Relaxed structures from a DFT study of these cases:
- a Si dangling bond (backed by two O and one Si) with Sb in place of the Si near the interface of SiO2 on Si(110)
- a Si dangling bond (backed by two O and one Si) near the interface of SiO2 on Si(110)

They can include metastable forms and reference structures, such as a clean host or a free molecule. Learned potentials proposed many of the starting structures, and made any amorphous part.

A periodic cell (H5O73SbSi151, charge -2), relaxed in r2SCAN:
230
Lattice="10.8886 0 0 0 11.5491 0 -0.1241 0.8352 31.0585" pbc="T T T"
Si 1.539 0.364 0.634
Si 7.969 2.21 0.645
Si 1.554 4.14 0.553
Si 2.902 6.088 0.704
Si 8.008 6.136 0.66
Si 1.478 7.947 0.699
Si 2.768 9.918 0.726
Si 2.943 2.248 0.784
Si 8.106 9.981 0.829
Si 6.665 0.266 0.851
Si 6.718 4.189 0.867
Si 6.731 8.088 0.879
Si 0.067 4.168 2.449
Si 0.052 0.352 2.507
Si 9.54 2.254 2.452
Si 9.563 6.098 2.469
Si 0.036 8.014 2.571
Si 9.58 9.965 2.64
Si 4.11 6.095 2.718
Si 4.036 9.941 2.713
Si 5.388 0.307 2.779
Si 4.094 2.264 2.803
Si 5.445 4.174 2.799
Si 5.424 8.047 2.792
Si 1.331 0.333 4.52
Si 8.216 2.24 4.462
Si 1.324 4.176 4.488
Si 8.22 6.089 4.469
Si 6.849 0.32 4.598
Si 2.671 2.254 4.627
Si 6.872 4.168 4.622
Si 2.687 6.091 4.572
Si 1.334 8.014 4.552
Si 6.861 8.017 4.622
Si 2.67 9.945 4.594
Si 8.209 9.945 4.569
Si 9.522 2.231 6.432
Si -0.018 4.155 6.43
Si 9.52 6.085 6.441
Si -0.013 0.304 6.461
Si 5.439 0.296 6.492
Si 4.076 2.231 6.512
Si 5.449 4.143 6.499
Si 4.077 6.068 6.479
Si -0.014 7.999 6.48
Si 5.44 7.989 6.503
Si 4.074 9.924 6.493
Si 9.526 9.932 6.506
Si 1.35 0.28 8.393
Si 6.781 0.283 8.417
Si 2.703 2.201 8.412
Si 8.14 2.202 8.352
Si 1.345 4.132 8.365
Si 6.786 4.133 8.422
Si 2.707 6.048 8.389
Si 8.135 6.056 8.357
Si 1.355 7.981 8.401
Si 6.777 7.983 8.433
Si 2.709 9.901 8.408
Si 8.135 9.902 8.401
Si 4.045 2.187 10.338
Si 9.493 2.184 10.281
Si 5.404 4.106 10.327
Si 10.842 4.11 10.268
Si 4.052 6.039 10.32
Si 9.492 6.043 10.28
Si -0.033 7.955 10.312
Si 5.403 7.961 10.348
Si 4.044 9.888 10.35
Si 9.496 9.881 10.317
Si -0.041 11.802 10.297
Si 5.4 11.806 10.318
Si 2.648 2.158 12.225
Si 8.117 2.156 12.19
Si 1.302 4.099 12.2
Si 6.765 4.092 12.242
Si 2.667 6.014 12.219
Si 8.119 6.016 12.195
Si 8.128 9.855 12.231
Si 1.299 11.783 12.239
Si 6.765 11.78 12.229
Si 1.303 7.94 12.259
Si 6.756 7.948 12.28
Si 2.665 9.858 12.267
Si 4.028 2.126 14.122
Si 9.479 2.143 14.104
Si 5.364 4.051 14.139
Si 10.823 4.068 14.114
Si 4.04 6.007 14.129
Si 9.459 6.003 14.12
Si 5.375 11.763 14.129
Si 5.368 7.934 14.203
Si 10.822 7.921 14.185
Si 3.996 9.849 14.221
Si 9.457 9.839 14.174
Si 10.823 11.761 14.168
Si 1.417 4.037 15.946
Si 8.15 2.142 16.029
Si 2.676 5.997 16.027
Si 8.008 5.979 15.973
Si 8.012 9.844 16.04
Si 6.728 11.797 16.043
Si 2.734 2.098 16.066
Si 6.71 4.032 16.061
Si 1.274 7.909 16.145
Si 1.28 11.789 16.111
Si 6.646 7.921 16.192
Si 2.634 9.842 16.171
Si 0.129 4.119 17.837
Si 9.457 5.872 17.772
Si 9.577 2.269 17.927
Si 9.369 9.91 17.921
Si 4.077 2.119 18.02
Si 5.393 4.064 18.029
Si 3.956 5.941 17.99
Si 10.62 7.901 17.96
Si 5.422 11.739 17.988
Si 10.795 11.761 18.038
Si 5.234 7.885 18.161
Si 3.947 9.929 18.163
O 8.583 5.48 19.141
H 3.168 2.1 19.208
O 8.566 2.722 19.169
O 0.951 4.245 19.283
O 2.974 5.945 19.318
O 6.42 11.649 19.313
O 6.341 4.103 19.399
O 8.53 10.015 19.368
O 0.782 11.533 19.422
O 3.091 10.266 19.549
O 6.065 7.633 19.601
Si 7.925 4.108 19.711
Si 1.837 5.238 20.219
Si 7.422 10.803 20.241
Si 1.738 10.636 20.381
Sb 10.665 7.871 20.572
O 1.096 9.268 20.916
O 0.943 6.34 20.969
Si 6.089 8.157 21.118
O 6.658 9.672 21.12
O 8.245 4.125 21.28
O 8.087 11.853 21.285
O 2.553 4.359 21.374
O 1.979 11.527 21.711
O 4.613 8.208 21.799
O 6.959 7.181 22.109
O 5.004 3.985 22.361
O 3.214 2.061 22.48
Si 3.411 3.663 22.514
Si 8.733 4.585 22.724
Si 7.736 0.819 22.775
O 6.65 2.007 22.798
O 9.18 6.151 22.811
Si 2.122 0.974 22.96
O 9.99 3.716 23.215
Si 8.086 7.258 23.286
O 0.761 1.725 23.435
Si 6.116 3.404 23.396
Si 4.442 8.333 23.401
O 8.411 8.852 23.444
O 9.086 1.26 23.524
O 7.404 4.357 23.643
O 7.05 11.168 23.581
O 3.187 9.252 23.784
Si 10.243 2.295 23.952
O 2.972 4.101 24.027
O 4.148 6.859 24.024
O 5.812 8.942 24.038
Si 7.232 9.709 24.198
O 2.662 11.737 24.273
H 0.348 9.167 24.718
O 0.768 10.027 24.659
O 5.355 3.265 24.832
Si 2.368 10.231 24.781
O 7.835 6.849 24.855
Si 3.905 3.809 25.33
O 10.127 2.548 25.559
Si 3.633 6.702 25.555
O 2.03 6.975 25.653
O 7.61 9.91 25.758
O 10.315 7.196 25.907
O 9.123 4.911 26.136
O 4.018 5.231 26.11
Si 8.838 6.503 26.087
H 6.726 0.71 26.268
O 3.251 2.69 26.276
O 2.872 10.003 26.308
O 4.399 7.845 26.39
Si 9.492 3.455 26.745
Si 0.825 7.054 26.729
Si 6.8 10.892 26.782
O 5.325 10.295 26.952
Si 4.097 9.281 27.08
O 8.151 2.832 27.412
O 8.174 7.078 27.437
O 1.401 1.32 27.584
Si 2.675 2.297 27.726
O 0.876 5.763 27.666
O 1.035 8.313 27.702
O 10.514 3.582 27.997
O 7.511 10.879 28.23
O 9.894 12.047 28.353
O 2.209 3.654 28.483
O 9.717 9.447 28.514
O 3.784 1.519 28.612
Si 0.821 4.473 28.618
O 3.89 8.922 28.643
O 7.416 4.994 28.696
Si 7.479 3.396 28.783
Si 7.452 6.592 28.799
Si 0.571 12.144 28.766
O 5.953 2.89 28.851
O 5.942 7.182 28.868
Si 0.39 9.2 28.876
O 1.145 10.634 28.918
Si 8.961 10.829 28.9
Si 4.834 2.101 29.702
Si 4.798 8.028 29.657
O 8.334 2.959 30.096
O 8.334 7.026 30.095
O 0.709 1.359 30.184
O 0.593 4.889 30.158
O 0.514 8.538 30.336
O 3.799 7.029 30.445
O 8.878 10.925 30.499
O 5.567 0.943 30.553
H 3.573 10.76 30.63
O 4.024 3.082 30.694
O 5.559 9.038 30.654
H 5.642 5.081 30.785

A periodic cell (H5O73SbSi151, charge -1, net moment 1 μB), relaxed in r2SCAN:
230
Lattice="10.8886 0 0 0 11.5491 0 -0.1241 0.8352 31.0585" pbc="T T T"
Si 1.513 4.073 0.546
Si 1.491 0.293 0.623
Si 7.913 2.132 0.632
Si 2.854 6.021 0.693
Si 7.946 6.056 0.657
Si 1.424 7.874 0.682
Si 2.712 9.843 0.718
Si 6.611 0.183 0.83
Si 2.897 2.174 0.775
Si 8.06 9.904 0.816
Si 6.657 4.106 0.856
Si 6.677 8.012 0.872
Si 9.486 2.17 2.439
Si 0.014 4.084 2.44
Si -0.003 0.268 2.498
Si 9.505 6.01 2.461
Si 10.868 7.928 2.559
Si 9.526 9.88 2.631
Si 4.055 6.013 2.709
Si 3.978 9.856 2.705
Si 5.333 0.219 2.765
Si 4.038 2.177 2.795
Si 5.385 4.09 2.79
Si 5.368 7.966 2.787
Si 1.278 0.254 4.511
Si 8.168 2.167 4.457
Si 1.273 4.098 4.478
Si 8.172 6.014 4.468
Si 1.283 7.936 4.538
Si 6.803 0.243 4.579
Si 2.621 2.177 4.624
Si 6.821 4.093 4.604
Si 2.637 6.015 4.568
Si 6.814 7.943 4.609
Si 2.619 9.869 4.59
Si 8.165 9.871 4.566
Si 9.487 2.176 6.422
Si 10.837 4.103 6.43
Si 9.484 6.029 6.433
Si 5.412 0.256 6.484
Si 10.842 0.252 6.462
Si 4.046 2.186 6.497
Si 5.42 4.103 6.498
Si 4.047 6.026 6.466
Si 5.412 7.95 6.503
Si 10.842 7.945 6.48
Si 4.044 9.881 6.476
Si 9.495 9.877 6.497
Si 1.338 0.265 8.378
Si 6.766 0.265 8.402
Si 2.691 2.19 8.412
Si 8.125 2.187 8.358
Si 1.33 4.116 8.352
Si 6.769 4.115 8.412
Si 2.696 6.035 8.392
Si 8.121 6.041 8.366
Si 1.34 7.963 8.391
Si 6.763 7.967 8.426
Si 2.698 9.887 8.412
Si 8.124 9.887 8.41
Si 4.054 2.201 10.328
Si 9.504 2.199 10.271
Si -0.033 4.127 10.276
Si 5.413 4.123 10.334
Si 4.059 6.053 10.313
Si 9.501 6.057 10.276
Si -0.019 7.973 10.32
Si 4.057 9.899 10.341
Si 9.511 9.898 10.31
Si -0.024 11.821 10.305
Si 5.413 11.822 10.326
Si 5.417 7.975 10.357
Si 2.678 2.21 12.235
Si 8.147 2.205 12.199
Si 1.331 4.147 12.198
Si 6.793 4.139 12.237
Si 2.699 6.064 12.23
Si 8.15 6.065 12.208
Si 8.164 9.906 12.238
Si 1.33 11.83 12.239
Si 6.794 11.825 12.227
Si 1.336 7.989 12.256
Si 6.791 7.998 12.275
Si 2.698 9.91 12.273
Si 4.075 2.204 14.122
Si 9.527 2.217 14.103
Si -0.017 4.144 14.123
Si 5.415 4.133 14.148
Si 4.092 6.09 14.129
Si 9.507 6.08 14.126
Si 5.423 11.844 14.138
Si -0.014 7.996 14.199
Si 5.423 8.016 14.21
Si 4.046 9.927 14.219
Si 9.507 9.913 14.176
Si -0.016 11.838 14.177
Si 1.477 4.127 15.946
Si 8.209 2.229 16.033
Si 2.734 6.086 16.03
Si 8.066 6.069 15.986
Si 8.071 9.931 16.049
Si 6.786 11.884 16.045
Si 2.792 2.187 16.076
Si 6.771 4.12 16.062
Si 1.338 11.875 16.116
Si 1.329 7.993 16.155
Si 6.704 8.01 16.198
Si 2.691 9.927 16.18
Si 0.186 4.197 17.838
Si 9.514 5.947 17.783
Si 9.635 2.348 17.93
Si 9.423 9.982 17.933
Si 4.14 2.205 18.028
Si 5.453 4.151 18.031
Si 4.007 6.018 17.994
Si 10.673 7.976 17.969
Si -0.04 11.837 18.049
Si 5.481 11.82 17.995
Si 5.284 7.961 18.168
Si 4.007 10.01 18.167
H 3.23 2.192 19.213
O 8.617 2.8 19.16
O 8.65 5.556 19.157
O 1.009 4.314 19.277
O 3.029 6.009 19.322
O 6.476 11.711 19.315
O 6.399 4.193 19.395
O 8.574 10.071 19.369
O 0.84 11.605 19.425
O 3.155 10.358 19.547
O 6.104 7.681 19.602
Si 7.981 4.184 19.721
Si 1.896 5.296 20.226
Si 7.46 10.847 20.25
Si 1.793 10.696 20.38
Sb 10.72 7.923 20.591
O 1.168 9.309 20.877
O 1.001 6.396 20.976
Si 6.117 8.197 21.125
O 6.684 9.714 21.113
O 8.286 4.174 21.288
O 8.121 11.884 21.301
O 2.602 4.399 21.369
O 2.008 11.561 21.725
O 4.637 8.237 21.797
O 6.989 7.216 22.107
O 5.033 4.007 22.372
O 3.239 2.088 22.481
Si 3.439 3.69 22.517
Si 8.759 4.61 22.747
Si 7.759 0.837 22.794
O 6.671 2.022 22.812
O 9.2 6.178 22.838
Si 2.151 1.004 22.977
O 10.012 3.735 23.234
Si 8.095 7.277 23.306
Si 6.135 3.417 23.413
Si 4.448 8.347 23.401
O 9.114 1.273 23.533
O 0.79 1.751 23.451
O 8.422 8.868 23.48
O 7.072 11.183 23.594
O 7.424 4.369 23.653
O 3.192 9.265 23.782
Si 10.265 2.31 23.964
O 2.984 4.117 24.027
O 4.144 6.868 24.01
O 5.817 8.957 24.04
Si 7.234 9.725 24.219
O 2.689 11.755 24.284
O 0.771 10.063 24.629
H 0.34 9.209 24.706
O 5.361 3.271 24.842
Si 2.371 10.247 24.776
O 7.814 6.849 24.863
Si 3.907 3.809 25.335
Si 3.621 6.695 25.539
O 10.136 2.545 25.571
O 2.013 6.952 25.635
O 7.583 9.921 25.785
O 10.29 7.158 25.914
O 9.08 4.884 26.14
O 4.017 5.233 26.11
Si 8.809 6.477 26.094
H 6.671 0.707 26.308
O 3.234 2.688 26.27
O 2.846 9.997 26.31
O 4.378 7.843 26.375
Si 9.466 3.433 26.748
Si 0.811 7.018 26.715
Si 6.76 10.886 26.813
O 5.291 10.278 26.993
Si 4.062 9.263 27.086
O 8.127 2.788 27.405
O 8.139 7.037 27.448
O 1.368 1.287 27.567
Si 2.645 2.264 27.706
O 0.876 5.727 27.655
O 1.015 8.279 27.687
O 10.475 3.563 28.009
O 7.475 10.86 28.26
O 9.863 12.008 28.356
O 2.179 3.608 28.487
O 9.687 9.408 28.497
O 3.748 1.468 28.587
Si 0.798 4.441 28.609
O 3.841 8.868 28.641
O 7.375 4.937 28.7
Si 0.544 12.103 28.749
Si 7.445 3.338 28.774
Si 7.408 6.535 28.796
O 5.921 2.826 28.851
O 5.895 7.119 28.865
Si 0.36 9.159 28.857
O 1.115 10.593 28.911
Si 8.934 10.787 28.902
Si 4.746 7.964 29.645
Si 4.795 2.032 29.685
O 8.293 2.893 30.093
O 8.281 6.962 30.102
O 0.68 1.312 30.173
O 0.563 4.852 30.152
O 0.473 8.484 30.315
O 3.748 6.963 30.438
O 5.516 0.862 30.534
O 8.86 10.855 30.508
H 3.525 10.679 30.63
O 3.982 2.998 30.694
O 5.504 8.968 30.653
H 5.58 5.001 30.776

A periodic cell (H5O73SbSi151), relaxed in r2SCAN:
230
Lattice="10.8886 0 0 0 11.5491 0 -0.1241 0.8352 31.0585" pbc="T T T"
Si 1.522 4.096 0.524
Si 1.505 0.317 0.607
Si 7.926 2.154 0.625
Si 7.96 6.081 0.641
Si 2.865 6.043 0.682
Si 1.439 7.898 0.659
Si 2.726 9.868 0.7
Si 6.623 0.206 0.823
Si 2.907 2.201 0.76
Si 6.674 4.13 0.844
Si 8.072 9.928 0.801
Si 6.691 8.035 0.858
Si 9.501 2.196 2.431
Si 0.028 4.112 2.426
Si 9.52 6.038 2.448
Si 0.012 0.295 2.486
Si -0.006 7.957 2.54
Si 9.54 9.907 2.618
Si 4.069 6.04 2.699
Si 3.991 9.883 2.69
Si 5.344 0.247 2.757
Si 4.051 2.206 2.783
Si 5.4 4.118 2.778
Si 5.381 7.994 2.773
Si 8.181 2.192 4.447
Si 1.29 0.279 4.502
Si 1.284 4.123 4.467
Si 8.186 6.04 4.454
Si 1.294 7.962 4.524
Si 6.814 0.268 4.571
Si 2.633 2.203 4.612
Si 6.833 4.118 4.594
Si 2.65 6.041 4.555
Si 6.825 7.968 4.597
Si 2.632 9.895 4.576
Si 8.178 9.897 4.553
Si 9.493 2.192 6.417
Si 10.844 4.122 6.419
Si 9.491 6.047 6.426
Si 5.418 0.273 6.473
Si 10.85 0.272 6.451
Si 4.051 2.2 6.489
Si 5.427 4.119 6.485
Si 4.052 6.039 6.457
Si 5.419 7.966 6.488
Si 10.85 7.965 6.466
Si 4.049 9.895 6.467
Si 9.501 9.894 6.488
Si 1.329 4.12 8.35
Si 1.337 0.269 8.375
Si 6.764 0.27 8.399
Si 2.694 2.197 8.404
Si 8.127 2.194 8.351
Si 6.768 4.119 8.409
Si 2.698 6.042 8.383
Si 8.123 6.048 8.357
Si 1.338 7.966 8.385
Si 6.761 7.969 8.42
Si 2.699 9.893 8.402
Si 8.124 9.893 8.398
Si 4.045 2.194 10.33
Si 9.494 2.191 10.274
Si -0.039 4.122 10.273
Si 5.408 4.119 10.33
Si 4.049 6.045 10.314
Si 9.491 6.049 10.277
Si -0.026 7.968 10.312
Si 4.046 9.892 10.342
Si 9.499 9.889 10.309
Si -0.032 11.815 10.3
Si 5.406 11.817 10.322
Si 5.41 7.971 10.351
Si 2.663 2.192 12.236
Si 8.134 2.189 12.201
Si 1.314 4.126 12.204
Si 6.779 4.12 12.242
Si 2.683 6.048 12.229
Si 8.137 6.049 12.208
Si 8.15 9.891 12.237
Si 1.313 11.81 12.242
Si 6.78 11.806 12.231
Si 1.32 7.971 12.258
Si 6.777 7.979 12.277
Si 2.683 9.894 12.272
Si 4.053 2.176 14.128
Si 9.502 2.188 14.113
Si -0.038 4.116 14.131
Si 4.072 6.061 14.131
Si 9.487 6.052 14.132
Si 5.403 11.817 14.139
Si 5.395 4.104 14.151
Si -0.033 7.971 14.2
Si 5.404 7.988 14.209
Si 4.025 9.899 14.222
Si 9.486 9.887 14.179
Si -0.035 11.813 14.179
Si 8.179 2.196 16.043
Si 1.456 4.096 15.955
Si 8.042 6.037 15.989
Si 2.715 6.055 16.032
Si 2.772 2.157 16.083
Si 6.745 4.088 16.071
Si 8.046 9.902 16.051
Si 1.318 11.845 16.122
Si 6.753 11.85 16.056
Si 1.312 7.962 16.155
Si 6.681 7.979 16.199
Si 2.671 9.897 16.185
Si 0.168 4.173 17.85
Si 9.495 5.924 17.784
Si 9.613 2.324 17.938
Si 9.405 9.957 17.932
Si 4.115 2.175 18.041
Si 5.43 4.122 18.044
Si 3.989 5.993 17.998
Si 10.659 7.953 17.969
Si 5.448 11.785 18.014
Si -0.062 11.814 18.054
Si 5.269 7.933 18.175
Si 3.972 9.968 18.188
O 8.626 5.536 19.15
H 3.195 2.164 19.218
O 8.593 2.78 19.161
O 0.99 4.295 19.286
O 2.998 6 19.309
O 6.464 11.688 19.312
O 6.381 4.17 19.402
O 8.562 10.05 19.367
O 0.814 11.579 19.427
O 6.107 7.662 19.593
O 3.09 10.273 19.557
Si 7.964 4.165 19.729
Si 1.881 5.281 20.232
Si 7.453 10.831 20.253
Si 1.748 10.668 20.401
Sb 10.679 7.885 20.592
O 1.066 9.321 20.947
O 0.988 6.384 20.978
Si 6.124 8.176 21.122
O 6.678 9.697 21.107
O 8.287 4.165 21.288
O 8.123 11.873 21.29
O 2.608 4.394 21.363
O 1.992 11.549 21.728
O 4.644 8.21 21.787
O 7.008 7.201 22.092
O 5.043 3.996 22.362
O 3.242 2.082 22.457
Si 3.449 3.684 22.512
Si 8.764 4.603 22.748
Si 7.769 0.828 22.789
O 6.689 2.019 22.806
O 9.212 6.168 22.834
Si 2.162 1.003 22.975
O 10.017 3.721 23.221
Si 8.108 7.271 23.3
Si 6.144 3.411 23.409
Si 4.465 8.335 23.394
O 9.134 1.249 23.519
O 0.799 1.741 23.456
O 8.44 8.864 23.46
O 7.081 11.172 23.583
O 7.43 4.366 23.651
O 3.222 9.278 23.758
H 0.396 9.647 23.924
Si 10.271 2.301 23.962
O 2.994 4.106 24.02
O 4.156 6.863 24.007
O 5.839 8.941 24.024
Si 7.251 9.716 24.212
O 2.707 11.748 24.27
O 0.816 9.9 24.748
O 5.37 3.261 24.834
Si 2.4 10.236 24.773
O 7.812 6.85 24.852
Si 3.919 3.809 25.33
Si 3.627 6.694 25.536
O 10.134 2.54 25.565
O 2.025 6.943 25.62
O 7.598 9.917 25.775
O 10.285 7.14 25.903
O 9.059 4.877 26.123
O 4.035 5.232 26.103
Si 8.811 6.475 26.082
O 3.247 2.69 26.267
O 2.87 10.023 26.308
H 6.683 12.253 26.287
O 4.381 7.847 26.371
Si 9.469 3.439 26.739
Si 0.813 7.047 26.682
Si 6.775 10.886 26.799
O 5.313 10.272 26.992
Si 4.074 9.269 27.081
O 8.139 2.788 27.409
O 8.139 7.042 27.435
O 1.375 1.306 27.562
O 0.887 5.765 27.649
Si 2.651 2.283 27.703
O 1.027 8.303 27.663
O 10.485 3.589 27.993
O 7.487 10.874 28.25
O 9.872 12.025 28.349
O 2.187 3.632 28.478
O 9.696 9.421 28.497
O 3.748 1.488 28.595
Si 0.808 4.473 28.588
O 3.848 8.88 28.638
O 7.391 4.947 28.712
Si 0.552 12.12 28.74
Si 7.459 3.348 28.771
Si 7.419 6.546 28.786
Si 0.374 9.175 28.835
O 5.934 2.84 28.851
O 5.907 7.129 28.867
O 1.125 10.612 28.91
Si 8.946 10.802 28.89
Si 4.758 7.979 29.637
Si 4.803 2.053 29.68
O 8.307 2.903 30.093
O 0.572 4.874 30.139
O 8.295 6.983 30.093
O 0.686 1.331 30.167
O 0.494 8.498 30.298
O 3.766 6.978 30.439
O 5.521 0.885 30.539
O 8.87 10.879 30.499
O 5.512 8.987 30.648
H 3.546 10.705 30.618
O 4.001 3.027 30.694
H 5.59 5.025 30.772

A periodic cell (H5O73SbSi151, charge +1, net moment 1 μB), relaxed in r2SCAN:
230
Lattice="10.8886 0 0 0 11.5491 0 -0.1241 0.8352 31.0585" pbc="T T T"
Si 1.526 4.092 0.525
Si 1.506 0.315 0.6
Si 7.932 2.153 0.616
Si 7.965 6.08 0.64
Si 2.872 6.039 0.676
Si 1.441 7.896 0.663
Si 2.73 9.864 0.695
Si 6.627 0.207 0.82
Si 2.915 2.195 0.756
Si 6.677 4.13 0.841
Si 8.077 9.926 0.797
Si 6.692 8.036 0.856
Si 9.504 2.196 2.426
Si 0.033 4.108 2.425
Si 9.523 6.037 2.449
Si 0.019 0.291 2.484
Si 0.001 7.952 2.546
Si 9.544 9.906 2.616
Si 4.072 6.04 2.696
Si 3.992 9.882 2.687
Si 5.35 0.242 2.755
Si 4.054 2.204 2.782
Si 5.405 4.113 2.776
Si 5.387 7.989 2.775
Si 8.187 2.187 4.441
Si 1.293 0.279 4.499
Si 1.287 4.123 4.465
Si 8.191 6.035 4.453
Si 1.297 7.961 4.528
Si 6.816 0.267 4.57
Si 2.64 2.197 4.612
Si 6.835 4.119 4.595
Si 2.657 6.035 4.554
Si 6.828 7.968 4.6
Si 2.639 9.889 4.577
Si 8.185 9.892 4.552
Si 9.495 2.194 6.413
Si 10.851 4.116 6.418
Si 9.493 6.047 6.427
Si 5.425 0.267 6.474
Si 10.856 0.265 6.451
Si 4.054 2.2 6.491
Si 5.433 4.114 6.487
Si 4.054 6.04 6.46
Si 5.425 7.961 6.492
Si 10.856 7.959 6.469
Si 4.051 9.896 6.471
Si 9.503 9.895 6.49
Si 1.337 0.272 8.38
Si 6.767 0.271 8.402
Si 2.7 2.192 8.407
Si 8.135 2.188 8.351
Si 1.33 4.122 8.352
Si 6.771 4.12 8.412
Si 2.703 6.037 8.386
Si 8.131 6.041 8.359
Si 1.338 7.968 8.392
Si 6.764 7.971 8.425
Si 2.704 9.888 8.406
Si 8.131 9.887 8.402
Si 4.046 2.196 10.335
Si 9.494 2.194 10.278
Si -0.032 4.117 10.277
Si 5.414 4.115 10.335
Si 4.05 6.048 10.319
Si 9.492 6.051 10.284
Si -0.022 7.964 10.321
Si 4.046 9.895 10.349
Si 9.499 9.892 10.318
Si -0.027 11.811 10.308
Si 5.412 11.812 10.326
Si 5.415 7.966 10.356
Si 2.67 2.187 12.243
Si 8.136 2.187 12.207
Si 1.319 4.129 12.209
Si 2.689 6.045 12.235
Si 8.139 6.047 12.213
Si 8.152 9.888 12.247
Si 6.778 11.81 12.238
Si 6.777 4.123 12.25
Si 1.321 7.973 12.269
Si 6.775 7.982 12.288
Si 2.688 9.891 12.281
Si 1.313 11.813 12.251
Si 4.053 2.179 14.14
Si 9.505 2.194 14.116
Si -0.033 4.117 14.133
Si 4.07 6.064 14.143
Si 9.486 6.056 14.139
Si 5.406 11.814 14.15
Si 5.397 4.104 14.162
Si -0.03 7.969 14.211
Si 5.406 7.985 14.22
Si 4.024 9.9 14.235
Si 9.487 9.889 14.191
Si -0.033 11.813 14.19
Si 8.188 2.202 16.046
Si 1.453 4.1 15.961
Si 8.042 6.038 15.994
Si 2.712 6.057 16.042
Si 2.771 2.158 16.094
Si 6.744 4.092 16.084
Si 8.05 9.898 16.061
Si 1.316 11.848 16.131
Si 6.769 11.858 16.055
Si 1.304 7.965 16.176
Si 6.68 7.981 16.212
Si 2.669 9.898 16.195
Si 9.492 5.924 17.798
Si 9.611 2.322 17.95
Si 0.165 4.169 17.86
Si 4.117 2.175 18.047
Si 3.981 6 18.013
Si 10.648 7.949 17.987
Si 9.402 9.957 17.951
Si 5.469 11.797 18.007
Si 5.424 4.127 18.06
Si -0.061 11.81 18.068
Si 5.264 7.938 18.189
Si 3.992 9.988 18.182
H 3.2 2.149 19.225
O 8.579 2.78 19.157
O 8.612 5.534 19.15
O 0.995 4.285 19.286
O 2.981 6.009 19.316
O 6.475 11.695 19.308
O 6.372 4.17 19.415
O 8.558 10.047 19.379
O 0.82 11.569 19.431
O 6.093 7.668 19.606
O 3.145 10.353 19.55
Si 7.957 4.163 19.739
Si 1.873 5.276 20.242
Si 7.449 10.836 20.265
Si 1.786 10.678 20.397
Sb 10.706 7.914 20.632
O 1.183 9.272 20.87
O 0.959 6.366 20.98
Si 6.103 8.186 21.137
O 6.663 9.706 21.112
O 8.296 4.161 21.291
O 8.118 11.879 21.297
O 2.606 4.394 21.368
O 1.995 11.548 21.73
O 4.621 8.226 21.794
O 6.983 7.206 22.104
O 5.036 4.003 22.368
O 3.239 2.08 22.463
Si 3.445 3.681 22.519
Si 7.764 0.84 22.795
O 6.681 2.028 22.804
Si 8.764 4.611 22.752
O 9.199 6.183 22.824
Si 2.154 1.002 22.978
O 10.019 3.741 23.236
Si 8.09 7.276 23.304
O 0.796 1.756 23.445
Si 6.14 3.419 23.412
Si 4.439 8.346 23.402
O 9.122 1.274 23.524
O 8.415 8.867 23.467
O 7.074 11.185 23.589
O 7.427 4.376 23.651
O 3.182 9.263 23.78
Si 10.272 2.311 23.961
O 2.989 4.106 24.027
O 4.149 6.867 24.013
O 5.813 8.961 24.027
Si 7.231 9.726 24.213
O 2.695 11.755 24.281
O 0.767 10.075 24.627
H 0.327 9.23 24.742
O 5.37 3.271 24.84
Si 2.367 10.249 24.775
O 7.819 6.849 24.861
Si 3.917 3.811 25.334
Si 3.631 6.698 25.543
O 10.145 2.544 25.568
O 2.025 6.957 25.639
O 7.579 9.919 25.78
O 10.302 7.17 25.906
O 9.097 4.892 26.136
O 4.025 5.234 26.111
Si 8.825 6.484 26.085
H 6.681 0.715 26.297
O 3.248 2.692 26.275
O 2.843 9.997 26.309
O 4.389 7.847 26.379
Si 9.479 3.439 26.738
Si 0.82 7.027 26.71
Si 6.76 10.894 26.801
O 5.29 10.293 26.992
Si 4.067 9.272 27.077
O 8.137 2.802 27.398
O 8.158 7.047 27.442
O 1.38 1.294 27.566
Si 2.655 2.274 27.706
O 0.88 5.74 27.659
O 1.021 8.289 27.687
O 10.483 3.566 28.007
O 7.476 10.87 28.253
O 9.869 12.02 28.345
O 2.186 3.614 28.496
O 9.69 9.418 28.5
O 3.752 1.479 28.6
Si 0.805 4.448 28.6
O 3.848 8.882 28.639
O 7.392 4.953 28.719
Si 0.548 12.114 28.739
Si 7.461 3.354 28.763
Si 7.428 6.552 28.786
Si 0.364 9.17 28.85
O 5.938 2.841 28.852
O 5.917 7.139 28.869
O 1.118 10.605 28.925
Si 8.938 10.801 28.884
Si 4.761 7.982 29.631
Si 4.809 2.049 29.677
O 8.31 2.906 30.087
O 0.568 4.862 30.149
O 8.302 6.987 30.097
O 0.68 1.327 30.169
O 0.479 8.495 30.315
O 3.771 6.977 30.436
O 5.527 0.881 30.539
O 8.87 10.882 30.496
H 3.553 10.705 30.616
O 4.012 3.022 30.698
O 5.508 8.986 30.655
H 5.589 5.023 30.773
